Relaxed surfaces of Ti6IrGa (Pm-3)

Miller indices refer to the conventional cell with roughly a = 4.9 Å. A slab's termination, or an adsorbate's site, needn't be the most stable one. Unless it was free, the lattice is the bulk crystal's, which may come from another functional.

A (100) slab (3 Ga, 3 Ir and 18 Ti atoms), relaxed in LDA with the first 8 atoms held:
24
Lattice="4.9232 0 0 0 4.9232 0 0 0 28.2175" pbc="T T F"
Ti 1.21 0 12.273
Ti 3.714 0 12.273
Ga 2.462 2.462 12.273
Ti 0 2.462 13.525
Ir 0 0 14.735
Ti 2.462 1.21 14.735
Ti 2.462 3.714 14.735
Ti 0 2.462 15.944
Ga 2.462 2.462 7.367
Ti 1.289 0 7.487
Ti 3.634 0 7.487
Ti 0 2.462 8.491
Ir 0 0 9.814
Ti 2.462 1.226 9.809
Ti 2.462 3.697 9.809
Ti 0 2.462 11.025
Ti 1.202 0 17.163
Ti 3.721 0 17.163
Ga 2.462 2.462 17.185
Ti 0 2.462 18.467
Ir 0 0 19.622
Ti 2.462 1.209 19.607
Ti 2.462 3.714 19.607
Ti 0 2.462 20.746

A (100) slab (6 Ga, 6 Ir and 36 Ti atoms), relaxed in LDA:
48
Lattice="4.9232 0 0 0 9.8463 0 0 0 29.4695" pbc="T T F"
Ga 2.462 7.385 7.448
Ti 0 6.114 7.682
Ti 0 8.655 7.682
Ti 2.462 4.926 8.678
Ti 2.462 9.844 8.678
Ir 0 0.031 9.779
Ti 1.228 2.462 9.824
Ti 3.696 2.462 9.824
Ir 0 4.892 9.779
Ti 1.216 7.385 9.864
Ti 3.707 7.385 9.864
Ti 2.462 4.929 11.02
Ti 2.462 9.841 11.02
Ti 0 1.216 12.241
Ga 2.462 2.462 12.246
Ti 0 3.707 12.241
Ti 0 6.125 12.327
Ga 2.462 7.385 12.315
Ti 0 8.645 12.327
Ti 2.462 0.013 13.505
Ti 2.462 4.91 13.505
Ir 0 0 14.735
Ti 1.212 2.462 14.697
Ti 3.711 2.462 14.697
Ir 0 4.923 14.735
Ti 1.212 7.385 14.773
Ti 3.711 7.385 14.773
Ti 2.462 4.936 15.965
Ti 2.462 9.833 15.965
Ti 0 1.202 17.142
Ti 0 3.722 17.142
Ga 2.462 2.462 17.154
Ti 0 6.139 17.229
Ga 2.462 7.385 17.223
Ti 0 8.63 17.229
Ti 2.462 0.006 18.45
Ti 2.462 4.917 18.45
Ti 1.216 2.462 19.605
Ti 3.707 2.462 19.605
Ti 1.228 7.385 19.646
Ti 3.696 7.385 19.646
Ir 0 4.954 19.691
Ir 0 9.815 19.691
Ti 2.462 0.003 20.791
Ti 2.462 4.921 20.791
Ti 0 1.191 21.788
Ti 0 3.732 21.788
Ga 2.462 2.462 22.022

A (210) slab (10 Ga, 10 Ir and 60 Ti atoms), relaxed in LDA:
80
Lattice="9.8463 0 0 0 11.0085 0 0 0 25.7085" pbc="T T F"
Ir 0 10.963 7.732
Ti 0 4.618 8.073
Ti 4.923 4.578 8.112
Ti 2.341 0.489 8.367
Ti 7.505 0.489 8.367
Ga 2.462 3.326 8.444
Ga 7.384 3.326 8.444
Ti 2.468 6.056 8.548
Ti 7.378 6.056 8.548
Ti 1.224 8.766 8.586
Ti 3.669 8.778 8.558
Ti 6.177 8.778 8.558
Ti 8.622 8.766 8.586
Ti 0 2.243 9.09
Ti 4.923 2.234 9.067
Ir 0 6.601 9.513
Ir 4.923 6.628 9.501
Ti 4.923 0.06 10.038
Ti 0 0.054 10.177
Ti 2.48 1.647 10.613
Ti 7.366 1.647 10.613
Ti 1.222 4.418 10.621
Ti 3.716 4.426 10.64
Ti 6.131 4.426 10.64
Ti 8.624 4.418 10.621
Ti 2.479 7.174 10.64
Ti 7.367 7.174 10.64
Ga 2.457 9.93 10.656
Ga 7.389 9.93 10.656
Ti 4.923 8.816 11.179
Ti 0 8.779 11.278
Ir 4.923 2.224 11.721
Ir 0 2.226 11.784
Ti 0 6.637 12.303
Ti 4.923 6.644 12.341
Ti 3.714 0.004 12.816
Ti 6.133 0.004 12.816
Ti 2.447 2.742 12.834
Ti 7.399 2.742 12.834
Ga 2.462 5.504 12.854
Ga 7.385 5.504 12.854
Ti 2.476 8.267 12.875
Ti 7.371 8.267 12.875
Ti 1.21 11.005 12.893
Ti 8.637 11.005 12.893
Ti 0 4.365 13.368
Ti 4.923 4.372 13.405
Ir 4.923 8.782 13.924
Ir 0 8.785 13.987
Ti 4.923 2.23 14.431
Ti 0 2.193 14.53
Ga 2.466 1.078 15.053
Ga 7.38 1.078 15.053
Ti 2.444 3.834 15.069
Ti 7.403 3.834 15.069
Ti 1.208 6.582 15.069
Ti 3.701 6.591 15.087
Ti 6.145 6.591 15.087
Ti 8.639 6.582 15.069
Ti 2.443 9.362 15.095
Ti 7.404 9.362 15.095
Ti 4.923 10.954 15.531
Ti 0 10.949 15.67
Ir 0 4.381 16.207
Ir 4.923 4.407 16.196
Ti 0 8.774 16.641
Ti 4.923 8.765 16.618
Ti 3.699 2.243 17.123
Ti 6.147 2.243 17.123
Ti 1.254 2.23 17.151
Ti 8.592 2.23 17.151
Ti 2.455 4.953 17.16
Ti 7.392 4.953 17.16
Ga 2.461 7.682 17.264
Ga 7.385 7.682 17.264
Ti 2.582 10.52 17.341
Ti 7.264 10.52 17.341
Ti 0 6.43 17.596
Ti 4.923 6.391 17.636
Ir 4.923 0.046 17.976

A (110) slab (6 Ga, 6 Ir and 36 Ti atoms), relaxed in LDA:
48
Lattice="6.9624 0 0 0 9.8463 0 0 0 25.1436" pbc="T T F"
Ti 5.005 6.002 7.709
Ti 5.005 8.767 7.709
Ti 2.693 2.462 8.329
Ti 1.084 4.937 8.304
Ti 2.643 7.385 8.296
Ti 1.084 9.832 8.304
Ga 0.071 2.462 9.011
Ga 6.943 7.385 9.032
Ir 3.42 0.029 9.143
Ir 3.42 4.894 9.143
Ti 4.357 2.462 9.927
Ti 6.098 4.926 9.943
Ti 6.098 9.843 9.943
Ti 4.364 7.385 10.006
Ti 1.731 1.22 10.804
Ti 1.731 3.703 10.804
Ti 1.673 6.138 10.847
Ti 1.673 8.631 10.847
Ti 6.106 2.462 11.635
Ti 4.383 0 11.717
Ti 4.383 4.923 11.717
Ti 6.108 7.385 11.737
Ga 3.502 2.462 12.546
Ir 0 0 12.572
Ir 0 4.923 12.572
Ga 3.46 7.385 12.598
Ti 2.579 0 13.427
Ti 0.855 2.462 13.406
Ti 2.579 4.923 13.427
Ti 0.857 7.385 13.508
Ti 5.289 1.215 14.297
Ti 5.289 3.708 14.297
Ti 5.231 6.143 14.34
Ti 5.231 8.626 14.34
Ti 2.598 2.462 15.137
Ti 0.864 0.003 15.201
Ti 0.864 4.92 15.201
Ti 2.606 7.385 15.217
Ir 3.542 4.953 16
Ir 3.542 9.817 16
Ga 0.02 2.462 16.112
Ga 6.892 7.385 16.133
Ti 5.878 0.014 16.839
Ti 4.319 2.462 16.847
Ti 5.878 4.909 16.839
Ti 4.27 7.385 16.814
Ti 1.957 1.079 17.435
Ti 1.957 3.844 17.435

A (111) slab (8 Ga, 8 Ir and 48 Ti atoms), relaxed in LDA:
64
Lattice="6.9624 0 0 0 12.0592 0 0 0 26.0695" pbc="T T F"
Ga 6.913 0.004 7.518
Ti 4.169 0.151 8.102
Ti 1.498 2.262 8.084
Ti 4.771 3.377 8.102
Ti 0.672 6.316 8.106
Ti 5.161 8.408 8.115
Ti 1.15 9.6 8.097
Ir 0.02 4.059 8.932
Ir 3.46 10.011 8.976
Ti 2.684 4.543 9.416
Ti 5.188 6.064 9.429
Ti 2.598 7.48 9.432
Ti 1.679 0.058 9.523
Ti 6.054 1.443 9.534
Ti 6.14 10.559 9.539
Ga 3.463 2.01 10.072
Ga 0.012 8.038 10.11
Ti 0.879 2.493 10.912
Ti 5.156 4.051 10.883
Ti 0.927 5.56 10.883
Ti 4.359 8.467 10.901
Ti 1.713 10.061 10.922
Ti 4.369 11.588 10.938
Ir 3.48 6.031 11.593
Ir 6.959 0.001 11.652
Ti 2.605 0.53 12.337
Ti 5.188 2.011 12.329
Ti 2.627 3.53 12.317
Ti 6.085 6.552 12.325
Ti 1.74 8.01 12.331
Ti 6.123 9.523 12.343
Ga 6.95 4.034 13.022
Ga 3.493 10.035 13.048
Ti 0.876 1.48 13.732
Ti 4.321 4.546 13.726
Ti 1.741 6.059 13.738
Ti 4.358 7.517 13.745
Ti 5.256 12.058 13.74
Ti 0.854 10.539 13.752
Ir 3.485 2.009 14.417
Ir 0.001 8.038 14.477
Ti 6.074 2.481 15.131
Ti 1.768 4.008 15.147
Ti 6.085 5.602 15.169
Ti 2.554 8.51 15.186
Ti 5.288 10.019 15.186
Ti 2.603 11.576 15.158
Ga 0.018 -0.001 15.998
Ga 3.47 6.031 15.959
Ti 4.39 0.567 16.536
Ti 1.802 1.952 16.547
Ti 4.303 3.511 16.53
Ti 0.883 6.589 16.637
Ti 5.256 8.005 16.64
Ti 0.797 9.526 16.654
Ir 0.021 4.058 17.094
Ir 3.462 10.01 17.138
Ti 6.274 1.859 17.968
Ti 2.332 4.469 17.973
Ti 5.282 5.661 17.954
Ti 2.809 7.753 17.963
Ti 5.672 10.692 17.967
Ti 1.983 11.807 17.986
Ga 3.53 2.005 18.551

A (211) slab (6 Ga, 6 Ir and 36 Ti atoms), relaxed in LDA:
48
Lattice="6.9624 0 0 0 8.5271 0 0 0 25.7716" pbc="T T F"
Ti 5.523 6.43 7.484
Ti 1.02 2.372 7.592
Ti 5.225 3.505 7.833
Ti 1.897 7.663 7.792
Ga 3.547 1.361 7.952
Ir 3.339 5.563 8.041
Ti 0.728 5.059 8.314
Ti 6.173 0.703 8.379
Ti 2.648 3.553 9.38
Ti 4.304 7.831 9.491
Ti 1.755 0.694 9.821
Ir 0.022 2.86 9.846
Ga 6.949 7.11 9.816
Ti 5.272 4.937 9.904
Ti 4.445 2.128 10.38
Ti 2.597 6.4 10.37
Ti 0.858 4.951 11.35
Ti 6.146 0.714 11.36
Ti 1.758 2.13 11.848
Ir 3.493 0.024 11.903
Ga 3.481 4.262 11.89
Ti 5.268 6.386 11.928
Ti 6.123 3.551 12.379
Ti 0.918 7.804 12.388
Ti 4.321 2.134 13.393
Ti 2.563 6.408 13.383
Ti 5.176 7.825 13.843
Ga 0 1.423 13.881
Ti 1.724 3.555 13.923
Ir 6.951 5.661 13.868
Ti 2.623 0.734 14.422
Ti 4.298 4.97 14.412
Ti 5.998 3.557 15.391
Ti 0.884 7.812 15.401
Ti 5.172 0.747 15.867
Ir 3.459 2.825 15.926
Ti 1.727 4.991 15.951
Ga 3.495 7.102 15.956
Ti 6.14 6.381 16.28
Ti 0.833 2.131 16.392
Ti 4.27 4.982 17.392
Ti 2.753 0.626 17.457
Ir 0.143 0.121 17.731
Ga 6.897 4.323 17.82
Ti 5.219 2.18 17.939
Ti 1.584 6.548 17.98
Ti 2.461 3.313 18.18
Ti 4.92 7.782 18.287

A (321) slab (8 Ga, 8 Ir and 48 Ti atoms), relaxed in LDA:
64
Lattice="8.5271 0 0 2.8424 10.6352 0 0 0 24.5569" pbc="T T F"
Ti 3.477 1.547 7.486
Ti 7.835 9.598 7.576
Ti 0.987 0.228 7.782
Ga 1.317 2.968 7.756
Ti 7.662 4.648 7.948
Ti 2.225 5.474 7.867
Ir 5.734 2.995 8.03
Ti 6.273 7.488 8.066
Ti 3.404 8.033 8.687
Ti 5.002 5.538 8.753
Ti 9.145 7.194 8.829
Ir 5.685 9.847 8.953
Ga 10.007 9.867 8.99
Ti 7.864 1.864 9.122
Ti 5.021 0.969 9.336
Ti 3.606 3.607 9.393
Ti 9.199 4.373 9.942
Ti 2.13 1.659 9.966
Ir 2.826 6.065 10.241
Ti 7.818 8.747 10.222
Ga 7.106 6.084 10.279
Ti 6.442 3.43 10.375
Ti 4.983 7.808 10.601
Ti 3.579 10.382 10.587
Ti 10.603 8.481 11.242
Ti 6.391 0.516 11.346
Ir 8.557 2.27 11.649
Ti 6.439 10.226 11.634
Ga 4.271 2.279 11.659
Ti 4.983 4.966 11.71
Ti 2.099 3.99 11.938
Ti 9.226 6.641 11.89
Ti 6.428 7.405 12.619
Ti 7.828 4.754 12.667
Ti 3.544 6.429 12.847
Ti 2.088 1.169 12.922
Ga 4.256 9.116 12.898
Ir 8.497 9.125 12.908
Ti 7.821 0.244 13.211
Ti 6.451 2.914 13.315
Ti 4.949 1.013 13.97
Ti 3.544 3.587 13.955
Ti 10.612 7.965 14.182
Ti 0.709 2.648 14.335
Ga 1.421 5.311 14.278
Ir 5.701 5.33 14.315
Ti 7.855 7.022 14.615
Ti 6.398 9.735 14.591
Ti 4.921 7.788 15.164
Ti 3.506 10.426 15.221
Ti 9.19 9.531 15.435
Ir 2.842 1.548 15.604
Ga 7.047 1.528 15.567
Ti 7.909 4.201 15.728
Ti 3.525 5.856 15.804
Ti 5.124 3.362 15.869
Ti 2.254 3.907 16.491
Ir 2.794 8.399 16.527
Ti 9.393 6.747 16.609
Ti 6.303 5.92 16.69
Ti 4.697 0.532 16.775
Ga 7.21 8.427 16.801
Ti 0.692 1.796 16.981
Ti 5.05 9.848 17.071

A (312) slab (8 Ga, 8 Ir and 48 Ti atoms), relaxed in LDA:
64
Lattice="8.5271 0 0 -2.8424 10.6352 0 0 0 24.6023" pbc="T T F"
Ti 4.732 8.97 7.467
Ti 1.036 1.027 7.654
Ti 3.593 5.381 7.725
Ga -1.506 7.548 7.829
Ti 2.073 10.279 7.78
Ti 0.666 5.924 7.95
Ir 2.692 7.65 7.915
Ti -0.655 3.229 8.134
Ti 4.79 2.482 8.602
Ti 6.457 5.052 8.775
Ga 7.102 0.733 8.891
Ti 2.074 3.5 8.9
Ir 2.946 0.763 9.047
Ti 0.67 8.73 9.015
Ti -2.214 9.641 9.384
Ti 4.991 7.027 9.496
Ti 2.068 6.215 10.038
Ti 3.545 8.942 10.03
Ti 0.699 1.896 10.273
Ir 0.021 4.547 10.322
Ga 4.231 4.553 10.278
Ti -0.678 7.182 10.356
Ti 4.998 0.243 10.65
Ti 6.37 2.807 10.613
Ti 3.558 2.094 11.272
Ti -0.716 10.051 11.309
Ti 7.787 0.371 11.637
Ti 6.419 5.69 11.664
Ir 5.693 8.35 11.682
Ga 1.423 8.353 11.675
Ti 2.11 4.005 11.949
Ti 3.552 6.618 12.035
Ti -0.71 3.258 12.567
Ti 0.732 5.871 12.653
Ga 1.42 1.523 12.927
Ir 5.676 1.526 12.92
Ti 4.95 4.186 12.939
Ti 3.582 9.504 12.965
Ti -0.716 7.781 13.331
Ti 0.716 10.46 13.294
Ti 4.999 7.069 13.989
Ti -2.155 9.632 13.953
Ti 3.521 2.693 14.246
Ga -1.389 5.322 14.324
Ir 2.821 5.328 14.281
Ti 2.143 7.98 14.33
Ti 7.825 0.933 14.572
Ti 0.774 3.66 14.565
Ti 6.378 2.848 15.106
Ti 5.057 0.234 15.219
Ti 2.172 1.146 15.587
Ir -0.103 9.113 15.555
Ti 0.769 6.375 15.703
Ga 4.267 9.143 15.711
Ti 4.913 4.824 15.828
Ti -1.948 7.393 16
Ti 3.497 6.647 16.469
Ir 0.15 2.225 16.687
Ti 2.177 3.951 16.653
Ga 4.349 2.327 16.773
Ti -2.073 10.232 16.823
Ti -0.751 4.494 16.877
Ti 1.806 8.849 16.949
Ti 6.637 0.906 17.135

A (201) slab (10 Ga, 10 Ir and 60 Ti atoms), relaxed in LDA:
80
Lattice="4.9232 0 0 0 22.017 0 0 0 25.7085" pbc="T T F"
Ga 2.462 1.174 7.49
Ti 2.462 18.905 7.932
Ti 2.462 7.895 7.963
Ti 0 0.398 8.253
Ti 0 6.405 8.444
Ti 0 11.504 8.397
Ir 0 8.87 8.529
Ti 0 17.328 8.46
Ir 0 19.807 8.547
Ti 1.232 3.243 8.595
Ti 3.691 3.243 8.595
Ti 1.176 14.251 8.665
Ti 3.747 14.251 8.665
Ti 2.462 9.855 9.034
Ti 2.462 20.902 9.032
Ga 2.462 5.567 9.447
Ga 2.462 16.572 9.464
Ti 2.462 1.063 10.122
Ti 2.462 12.062 10.086
Ti 0 5.02 10.581
Ti 0 10.506 10.648
Ti 0 16.044 10.635
Ir 0 2.178 10.667
Ti 1.216 7.687 10.678
Ti 3.707 7.687 10.678
Ir 0 13.174 10.699
Ti 1.213 18.72 10.67
Ti 3.71 18.72 10.67
Ti 0 21.558 10.656
Ti 2.462 3.339 11.178
Ti 2.462 14.345 11.184
Ga 2.462 9.896 11.78
Ga 2.462 20.913 11.786
Ti 2.462 5.554 12.278
Ti 2.462 16.567 12.295
Ti 0 3.865 12.808
Ti 0 14.848 12.815
Ti 1.212 1.112 12.856
Ti 3.711 1.112 12.856
Ir 0 6.605 12.854
Ti 0 9.346 12.9
Ti 1.212 12.098 12.852
Ti 3.711 12.098 12.852
Ir 0 17.614 12.854
Ti 0 20.379 12.894
Ti 2.462 7.656 13.43
Ti 2.462 18.661 13.414
Ga 2.462 3.314 13.929
Ga 2.462 14.314 13.923
Ti 2.462 9.871 14.53
Ti 2.462 20.882 14.525
Ir 0 0.036 15.009
Ti 1.216 5.523 15.031
Ti 3.707 5.523 15.031
Ir 0 11.032 15.041
Ti 1.213 16.507 15.039
Ti 3.71 16.507 15.039
Ti 0 2.704 15.06
Ti 0 8.19 15.127
Ti 0 13.669 15.053
Ti 0 19.183 15.074
Ti 2.462 1.148 15.622
Ti 2.462 12.147 15.586
Ga 2.462 18.655 16.245
Ga 2.462 7.643 16.262
Ti 2.462 3.355 16.675
Ti 2.462 14.325 16.677
Ti 1.176 20.976 17.044
Ti 3.747 20.976 17.044
Ti 1.232 9.967 17.113
Ti 3.691 9.967 17.113
Ir 0 4.34 17.18
Ir 0 15.42 17.162
Ti 0 17.899 17.248
Ti 0 1.706 17.311
Ti 0 6.805 17.265
Ti 0 12.813 17.455
Ti 2.462 5.315 17.745
Ti 2.462 16.322 17.776
Ga 2.462 12.036 18.219

A (221) slab (14 Ga, 14 Ir and 84 Ti atoms), relaxed in LDA:
112
Lattice="6.9624 0 0 0 20.8872 0 0 0 26.2156" pbc="T T F"
Ti 6.27 2.172 7.464
Ti 0.941 7.124 7.547
Ir 6.813 4.58 7.719
Ti 1.744 0.255 8.015
Ti 5.513 10.65 7.995
Ti 4.267 4.368 8.085
Ga 3.48 6.992 8.219
Ti 2.439 9.526 8.241
Ti 0.72 14.975 8.314
Ga 0.006 17.542 8.297
Ti 5.739 20.028 8.278
Ti 1.725 2.788 8.658
Ti 5.322 13.319 8.692
Ti 2.687 17.418 8.925
Ti 4.315 1.537 8.962
Ti 6.093 6.63 8.969
Ir 0.127 9.198 9.032
Ti 0.902 12.061 8.977
Ir 3.437 19.803 9.244
Ti 1.76 5.106 9.437
Ti 5.23 15.737 9.385
Ga 3.517 11.599 9.703
Ti 2.623 14.323 9.743
Ga 6.899 1.124 9.85
Ti 4.346 8.999 9.843
Ti 6.009 3.719 9.879
Ti 0.765 19.448 9.94
Ti 1.785 7.499 10.235
Ti 5.235 18.029 10.316
Ti 4.369 6.065 10.6
Ti 6.117 11.314 10.59
Ir 0.011 13.96 10.57
Ti 0.873 16.562 10.632
Ti 2.565 0.91 10.707
Ir 3.479 3.464 10.653
Ti 1.785 9.883 10.992
Ti 5.186 20.297 11.159
Ti 6.09 8.405 11.412
Ti 4.356 13.674 11.369
Ga 3.464 16.293 11.429
Ti 0.875 3.166 11.533
Ga 0 5.776 11.466
Ti 2.501 18.847 11.561
Ti 1.773 12.26 11.775
Ti 5.18 1.755 11.94
Ir 3.499 8.112 12.246
Ti 2.634 5.481 12.265
Ti 4.349 10.79 12.263
Ti 6.089 15.965 12.283
Ti 0.795 0.325 12.386
Ir 6.921 18.537 12.396
Ti 1.738 14.515 12.636
Ti 5.218 4.029 12.722
Ga 0.048 10.454 13.031
Ti 6.131 13.09 13.013
Ti 2.585 2.624 13.15
Ti 0.896 7.819 13.066
Ti 4.312 18.241 13.202
Ga 3.433 20.877 13.185
Ti 5.226 6.414 13.494
Ti 1.744 16.816 13.579
Ti 2.686 10.119 13.83
Ir 3.523 12.794 13.82
Ti 4.354 15.366 13.933
Ir 6.944 2.332 13.969
Ti 0.847 4.962 13.95
Ti 6.095 20.541 13.953
Ti 5.263 8.689 14.276
Ti 1.709 19.071 14.441
Ga 3.481 4.668 14.749
Ti 2.606 7.277 14.683
Ti 0.981 12.484 14.655
Ti 4.353 2.039 14.804
Ga 0.017 15.038 14.786
Ti 6.088 17.657 14.847
Ti 5.258 11.034 15.056
Ti 1.696 0.561 15.224
Ti 0.916 9.534 15.508
Ti 6.075 4.378 15.615
Ir 0.002 6.98 15.562
Ti 2.608 14.769 15.584
Ir 3.47 17.371 15.646
Ti 4.327 20.016 15.626
Ti 5.209 13.302 15.899
Ti 1.696 2.944 15.981
Ti 4.435 6.725 16.337
Ti 2.716 11.883 16.275
Ti 6.097 1.444 16.373
Ga 3.544 9.32 16.366
Ti 0.859 17.008 16.473
Ga 6.927 19.732 16.512
Ti 1.721 5.338 16.778
Ti 5.214 15.593 16.831
Ir 0.044 11.528 16.972
Ir 3.354 1.245 17.184
Ti 4.351 3.813 17.246
Ti 2.579 19.27 17.239
Ti 6.129 8.906 17.254
Ti 0.794 13.912 17.291
Ti 5.122 18.012 17.523
Ti 1.756 7.656 17.558
Ti 4.705 11.303 17.937
Ga 3.476 13.789 17.919
Ti 2.761 16.355 17.901
Ti 1.042 0.918 17.974
Ga 0.002 3.452 17.996
Ti 6.176 6.075 18.131
Ti 1.737 10.189 18.2
Ti 4.93 20.68 18.221
Ir 3.631 5.863 18.497
Ti 2.54 3.32 18.668
Ti 4.174 8.272 18.752
